Relaxed structures: Fd-3m C(110) on Ama2 Sr2SnS4(100)

8 cells of C(110) on 2 of Sr2SnS4(100), with [001] along [001]; the film is strained by +2.6% and +2.2% in the plane and −0.2% along its normal. The learned potential PET-MAD placed the film on the substrate, for up to three pairs of terminations. DFT then relaxed up to 6 Å on each side of the interface, with the rest of the substrate held and the rest of the film rigid, and the same atoms of each slab alone.

The interface (C176H16S32Sn8Sr16), relaxed in r2SCAN+rVV10:
248
Lattice="4.1895 5.9473 0 -8.4424 5.9473 0 0 0 48" pbc="T T F"
Sr -4.183 11.736 6.906
S 1.395 6.453 7.082
S -5.47 6.173 7.196
S -2.026 7.355 8.739
Sn -4.41 7.521 8.879
S 0.215 1.629 9.023
Sn -2.212 1.814 9
S -2.569 4.146 8.973
S -4.806 9.914 9.009
Sr 0.517 4.479 9.151
Sr -5.493 4.103 9.406
S -5.092 6.593 11.013
S 1.192 6.664 11.006
Sr -2.135 6.019 11.442
Sr 0.012 0.019 11.478
S -0.506 3.337 12.038
S -2.632 9.284 12.038
Sr -2.451 2.074 13.989
Sn -5.993 4.462 13.989
Sn 0.323 4.461 13.989
S -3.642 4.895 13.989
S 2.674 4.895 13.989
S -7.079 6.631 13.989
S -0.763 6.631 13.989
Sr -4.577 8.021 13.989
S -0.506 3.337 15.939
S -2.632 9.284 15.939
Sr -2.129 5.944 16.487
Sr 4.187 5.943 16.487
S -5.13 6.594 17.036
S 1.186 6.594 17.036
S 0.185 1.514 18.986
Sn -2.224 1.807 18.986
S -2.607 4.166 18.986
Sr -5.664 4.338 18.986
Sr 0.652 4.338 18.986
S -1.941 7.461 18.986
Sn -4.35 7.754 18.986
S -4.733 10.113 18.986
S -5.175 6.586 20.929
S 1.201 6.572 20.913
Sr -2.166 5.931 21.48
Sr -8.374 5.956 21.529
S -0.459 3.345 21.856
S -2.773 9.243 22.141
Sr -2.379 1.933 23.695
S -3.893 4.65 23.731
Sr -4.872 8.046 23.764
Sn 0.337 4.439 23.856
S -0.74 6.623 23.926
S 2.652 4.903 23.961
Sn -6.247 4.409 24.176
S -7.223 6.553 24.304
S -0.609 3.198 25.656
Sr -2.384 5.489 25.963
S -2.693 8.699 26.032
C -2.702 7.045 28.033
C -3.313 8.443 27.965
C -4.843 8.606 28.034
C -0.56 1.145 28.101
C -1.23 2.454 28.106
C -2.676 2.638 28.104
C -3.34 3.941 28.068
C -4.783 4.137 28.121
C 1.51 4.141 28.095
C -5.444 5.438 28.085
C 0.876 5.415 28.105
C -6.885 5.619 28.103
C -0.585 5.604 28.071
C -7.569 6.908 28.102
C -1.25 6.882 28.123
C -5.476 9.875 28.079
C -0.621 3.323 29.139
C 0.911 3.265 29.134
C 3.017 6.229 29.133
C -4.835 6.307 29.139
C 1.481 6.286 29.137
C -5.401 7.743 29.125
C 0.905 7.715 29.135
C -6.947 7.793 29.123
C -0.634 7.775 29.13
C -2.756 9.246 29.129
C -1.214 9.199 29.132
C -4.851 10.75 29.12
C -3.317 10.686 29.127
C -1.192 4.75 29.151
C -2.734 4.809 29.156
C -3.296 6.26 29.162
C -0.629 1.061 30.427
C -2.741 2.547 30.427
C -1.168 2.543 30.428
C -4.852 4.042 30.427
C -3.277 4.031 30.426
C 1.466 4.037 30.426
C -6.965 5.527 30.425
C -5.392 5.524 30.426
C -0.649 5.524 30.429
C 0.929 5.515 30.429
C -7.497 7.01 30.422
C -2.764 7.008 30.43
C -1.188 7.003 30.429
C -4.869 8.5 30.42
C -3.294 8.491 30.414
C -5.399 9.976 30.42
C -0.643 3.291 31.675
C 0.937 3.292 31.675
C -2.753 4.778 31.675
C -1.173 4.779 31.675
C -4.864 6.265 31.675
C -3.284 6.266 31.675
C 1.452 6.265 31.675
C 3.032 6.266 31.675
C -6.975 7.752 31.675
C -5.395 7.753 31.675
C -0.659 7.752 31.675
C 0.921 7.753 31.675
C -2.769 9.238 31.675
C -1.189 9.239 31.675
C -4.88 10.725 31.675
C -3.3 10.726 31.675
C -0.635 1.061 32.93
C -2.746 2.548 32.93
C -1.166 2.549 32.93
C -4.856 4.035 32.93
C -3.276 4.036 32.93
C 1.46 4.035 32.93
C -6.967 5.521 32.93
C -5.387 5.522 32.93
C -0.651 5.521 32.93
C 0.929 5.522 32.93
C -7.497 7.009 32.93
C -2.761 7.008 32.93
C -1.181 7.009 32.93
C -4.872 8.495 32.93
C -3.292 8.496 32.93
C -5.403 9.983 32.93
C -0.643 3.291 34.185
C 0.937 3.292 34.185
C -2.753 4.778 34.185
C -1.173 4.779 34.185
C -4.864 6.265 34.185
C -3.284 6.266 34.185
C 1.452 6.265 34.185
C 3.032 6.266 34.185
C -6.975 7.752 34.185
C -5.395 7.753 34.185
C -0.659 7.752 34.185
C 0.921 7.753 34.185
C -2.769 9.238 34.185
C -1.189 9.239 34.185
C -4.88 10.725 34.185
C -3.3 10.726 34.185
C -0.635 1.061 35.441
C -2.746 2.548 35.441
C -1.166 2.549 35.441
C -4.856 4.035 35.441
C -3.276 4.036 35.441
C 1.46 4.035 35.441
C -6.967 5.521 35.441
C -5.387 5.522 35.441
C -0.651 5.521 35.441
C 0.929 5.522 35.441
C -7.497 7.009 35.441
C -2.761 7.008 35.441
C -1.181 7.009 35.441
C -4.872 8.495 35.441
C -3.292 8.496 35.441
C -5.403 9.983 35.441
C -0.643 3.291 36.696
C 0.937 3.292 36.696
C -2.753 4.778 36.696
C -1.173 4.779 36.696
C -4.864 6.265 36.696
C -3.284 6.266 36.696
C 1.452 6.265 36.696
C 3.032 6.266 36.696
C -6.975 7.752 36.696
C -5.395 7.753 36.696
C -0.659 7.752 36.696
C 0.921 7.753 36.696
C -2.769 9.238 36.696
C -1.189 9.239 36.696
C -4.88 10.725 36.696
C -3.3 10.726 36.696
C -0.635 1.061 37.946
C -2.746 2.548 37.946
C -1.165 2.549 37.946
C -4.856 4.034 37.946
C -3.276 4.036 37.946
C 1.46 4.034 37.946
C -6.967 5.521 37.946
C -5.387 5.523 37.946
C -0.651 5.521 37.946
C 0.929 5.523 37.946
C -7.497 7.01 37.946
C -2.762 7.008 37.946
C -1.181 7.01 37.946
C -4.872 8.495 37.946
C -3.292 8.496 37.946
C -5.402 9.983 37.946
C -0.64 3.295 39.199
C 0.935 3.289 39.2
C -2.75 4.782 39.199
C -1.176 4.776 39.2
C -4.861 6.269 39.199
C -3.286 6.263 39.2
C 1.455 6.269 39.199
C 3.03 6.263 39.2
C -5.397 7.749 39.2
C 0.919 7.749 39.2
C -6.972 7.756 39.199
C -0.656 7.756 39.199
C -2.766 9.243 39.199
C -1.192 9.236 39.2
C -4.877 10.729 39.199
C -3.302 10.723 39.2
C -0.62 1.083 40.417
C -1.18 2.53 40.417
C -2.73 2.57 40.417
C -3.29 4.016 40.417
C -4.841 4.057 40.417
C 1.475 4.057 40.417
C -6.951 5.544 40.417
C -5.401 5.503 40.417
C -0.635 5.544 40.417
C 0.915 5.503 40.417
C -7.512 6.99 40.417
C -2.746 7.031 40.417
C -1.196 6.99 40.417
C -4.856 8.518 40.417
C -3.306 8.477 40.417
C -5.417 9.964 40.417
H -0.836 3.013 41.335
H 1.139 3.573 41.338
H -2.947 4.5 41.335
H -0.972 5.06 41.338
H -5.058 5.986 41.335
H 1.258 5.986 41.335
H -3.082 6.546 41.338
H 3.234 6.546 41.338
H -7.168 7.473 41.335
H -0.852 7.473 41.335
H -5.193 8.033 41.338
H 1.123 8.033 41.338
H -2.963 8.96 41.335
H -0.988 9.52 41.338
H -5.073 10.447 41.335
H -3.098 11.007 41.338

The strained slab of Fd-3m C(110) alone (C176H16), relaxed in r2SCAN+rVV10:
192
Lattice="4.1895 5.9473 0 -8.4424 5.9473 0 0 0 26.88" pbc="T T F"
C -0.643 1.196 6.831
C -1.313 2.486 6.83
C -2.754 2.68 6.831
C -3.425 3.97 6.832
C -4.865 4.169 6.832
C 1.455 4.167 6.831
C -5.534 5.46 6.831
C 0.784 5.456 6.831
C -6.974 5.656 6.832
C -0.656 5.655 6.831
C -7.645 6.946 6.83
C -1.329 6.943 6.832
C -2.769 7.141 6.83
C -3.439 8.431 6.831
C -4.879 8.629 6.832
C -5.547 9.92 6.831
C 0.836 3.295 7.861
C -0.698 3.358 7.86
C -2.808 4.844 7.862
C -1.274 4.782 7.861
C -4.917 6.332 7.861
C -3.383 6.267 7.86
C 1.397 6.332 7.86
C 2.931 6.268 7.86
C -7.029 7.819 7.86
C -5.494 7.754 7.862
C -0.713 7.817 7.86
C 0.82 7.755 7.862
C -1.29 9.24 7.861
C -2.824 9.305 7.861
C -3.4 10.727 7.861
C -4.935 10.792 7.862
C -0.709 1.099 9.154
C -2.819 2.586 9.156
C -1.244 2.58 9.155
C -4.93 4.074 9.155
C -3.355 4.066 9.155
C 1.385 4.074 9.155
C -7.042 5.56 9.154
C -5.467 5.555 9.155
C -0.727 5.561 9.155
C 0.848 5.554 9.155
C -7.577 7.041 9.155
C -2.836 7.046 9.155
C -1.261 7.042 9.155
C -4.945 8.533 9.155
C -3.371 8.527 9.155
C -5.483 10.013 9.157
C -0.72 3.326 10.404
C 0.861 3.327 10.404
C -2.83 4.813 10.404
C -1.25 4.814 10.404
C -4.941 6.3 10.404
C -3.361 6.301 10.404
C 1.375 6.3 10.404
C 2.955 6.301 10.404
C -7.051 7.786 10.404
C -5.471 7.787 10.404
C -0.735 7.786 10.404
C 0.845 7.787 10.404
C -2.846 9.273 10.404
C -1.266 9.274 10.404
C -4.957 10.76 10.404
C -3.377 10.761 10.404
C -0.712 1.096 11.659
C -2.822 2.583 11.659
C -1.242 2.584 11.659
C -4.933 4.069 11.659
C -3.353 4.07 11.659
C 1.383 4.069 11.659
C -7.043 5.556 11.659
C -5.463 5.557 11.659
C -0.727 5.556 11.659
C 0.853 5.557 11.659
C -7.574 7.044 11.659
C -2.838 7.043 11.659
C -1.258 7.044 11.659
C -4.949 8.53 11.659
C -3.369 8.531 11.659
C -5.479 10.018 11.659
C -0.72 3.326 12.914
C 0.861 3.327 12.914
C -2.83 4.813 12.914
C -1.25 4.814 12.914
C -4.941 6.3 12.914
C -3.361 6.301 12.914
C 1.375 6.3 12.914
C 2.955 6.301 12.914
C -7.051 7.786 12.914
C -5.471 7.787 12.914
C -0.735 7.786 12.914
C 0.845 7.787 12.914
C -2.846 9.273 12.914
C -1.266 9.274 12.914
C -4.957 10.76 12.914
C -3.377 10.761 12.914
C -0.712 1.096 14.169
C -2.822 2.583 14.169
C -1.242 2.584 14.169
C -4.933 4.069 14.169
C -3.353 4.07 14.169
C 1.383 4.069 14.169
C -7.043 5.556 14.169
C -5.463 5.557 14.169
C -0.727 5.556 14.169
C 0.853 5.557 14.169
C -7.574 7.044 14.169
C -2.838 7.043 14.169
C -1.258 7.044 14.169
C -4.949 8.53 14.169
C -3.369 8.531 14.169
C -5.479 10.018 14.169
C -0.72 3.326 15.424
C 0.861 3.327 15.424
C -2.83 4.813 15.424
C -1.25 4.814 15.424
C -4.941 6.3 15.424
C -3.361 6.301 15.424
C 1.375 6.3 15.424
C 2.955 6.301 15.424
C -7.051 7.786 15.424
C -5.471 7.787 15.424
C -0.735 7.786 15.424
C 0.845 7.787 15.424
C -2.846 9.273 15.424
C -1.266 9.274 15.424
C -4.957 10.76 15.424
C -3.377 10.761 15.424
C -0.712 1.096 16.675
C -2.822 2.582 16.675
C -1.242 2.584 16.675
C -4.933 4.069 16.675
C -3.353 4.071 16.675
C 1.383 4.069 16.675
C -7.044 5.556 16.675
C -5.463 5.558 16.675
C -0.728 5.556 16.675
C 0.853 5.557 16.675
C -7.574 7.044 16.675
C -2.838 7.043 16.675
C -1.258 7.044 16.675
C -4.949 8.53 16.675
C -3.369 8.531 16.675
C -5.479 10.018 16.675
C -0.716 3.33 17.928
C 0.858 3.324 17.929
C -2.827 4.817 17.928
C -1.252 4.811 17.929
C -4.938 6.304 17.928
C -3.363 6.297 17.929
C 1.378 6.304 17.928
C 2.953 6.297 17.929
C -7.048 7.791 17.928
C -5.474 7.784 17.929
C -0.732 7.791 17.928
C 0.842 7.784 17.929
C -2.843 9.277 17.928
C -1.268 9.271 17.929
C -4.954 10.764 17.928
C -3.379 10.758 17.929
C -0.696 1.118 19.146
C -2.807 2.605 19.146
C -1.256 2.564 19.146
C -4.917 4.092 19.146
C -3.367 4.051 19.146
C 1.399 4.092 19.146
C -5.478 5.538 19.146
C 0.838 5.538 19.146
C -7.028 5.579 19.146
C -0.712 5.579 19.146
C -7.588 7.025 19.146
C -1.272 7.025 19.146
C -2.823 7.066 19.146
C -3.383 8.512 19.146
C -4.933 8.552 19.146
C -5.494 9.998 19.146
H -0.913 3.047 20.064
H 1.062 3.608 20.067
H -3.024 4.534 20.064
H -1.048 5.094 20.067
H -5.134 6.021 20.064
H 1.182 6.021 20.064
H -3.159 6.581 20.067
H 3.157 6.581 20.067
H -7.245 7.508 20.064
H -0.929 7.508 20.064
H -5.27 8.068 20.067
H 1.046 8.068 20.067
H -3.039 8.995 20.064
H -1.064 9.555 20.067
H -5.15 10.482 20.064
H -3.175 11.042 20.067
